Crystal record: SrIrO6I (P312)

SrIrO6I was built from SrRhO6I (P312; itself a constructed crystal) by replacing Rh by Ir.

Our DFT code relaxed the cell in HSE06, with our DFT code's soft PAW datasets, plane waves to 420 eV, Gaussian smearing of 0.02 eV. A copy was also relaxed with r2SCAN (our DFT code) and the machine-learned potential SevenNet-l3i5.

Computing times, on virtual CPUs of a shared AMD EPYC server
Method | k-points | One run
HSE06 (our DFT code) | 5×5×4 | 74 s on 2 CPUs
r2SCAN (our DFT code) | 5×5×4 | 33 s on 1 CPU
r2SCAN+rVV10 (our DFT code) | 5×5×4 | 18 s on 1 CPU
rMGGAC (VASP) | 5×5×4 | not given
DD-RSH-CAM (VASP) | 3×3×3 | not given
SevenNet-l3i5 | n/a | under 1 s on 1 CPU
One run is the wall time to compute the 9-atom cell from scratch, at fixed geometry with those k-points, plus any analysis of its bands, orbitals and charges, which differs between methods. One run of DD-RSH-CAM (VASP) leaves out the run for its permittivity.

Spin-orbit coupling is left out of the properties listed below, though the crystal holds I and Ir. The formation energy's elemental references include the I2 molecule. A review of the runs doubts the band gap from rMGGAC (VASP), as the result may owe much to the strain of another method's geometry.

The crystal is trigonal (P312). Its primitive cell in POSCAR format:
SrIrO6I
1.0
5.234 0 0
-2.617 4.5328 0
0 0 5.363
O Sr Ir I
6 1 1 1
Direct
0.3767 0.0182 0.6967
0.9818 0.3586 0.6967
0.6414 0.6233 0.6967
0.9818 0.6233 0.3033
0.6414 0.0182 0.3033
0.3767 0.3586 0.3033
0 0 0
0.3333 0.6667 0.5
0.6667 0.3333 0.5

Property | Method and value
Band gap (eV) | HSE06 gives 2.73, r2SCAN gives 1.33
Formation energy (eV/atom) | HSE06 gives −1.128, r2SCAN gives −1.253
Volume per atom (Å³) | HSE06 gives 14.14, r2SCAN gives 14.30, SevenNet-l3i5 gives 15.19
Bulk modulus (GPa) | SevenNet-l3i5 gives 84

In HSE06 the gap is indirect. The hybrid DD-RSH-CAM in the program VASP disagrees on the band gap, giving 3.98 eV. Local-orbital BLYP in the program SIESTA disagrees on the band gap, giving 0.20 eV.

At 0 K, HSE06 finds no imaginary vibration at the zone centre, though SevenNet-l3i5 finds it unstable, with imaginary vibration at the zone centre (down to 113i cm⁻¹).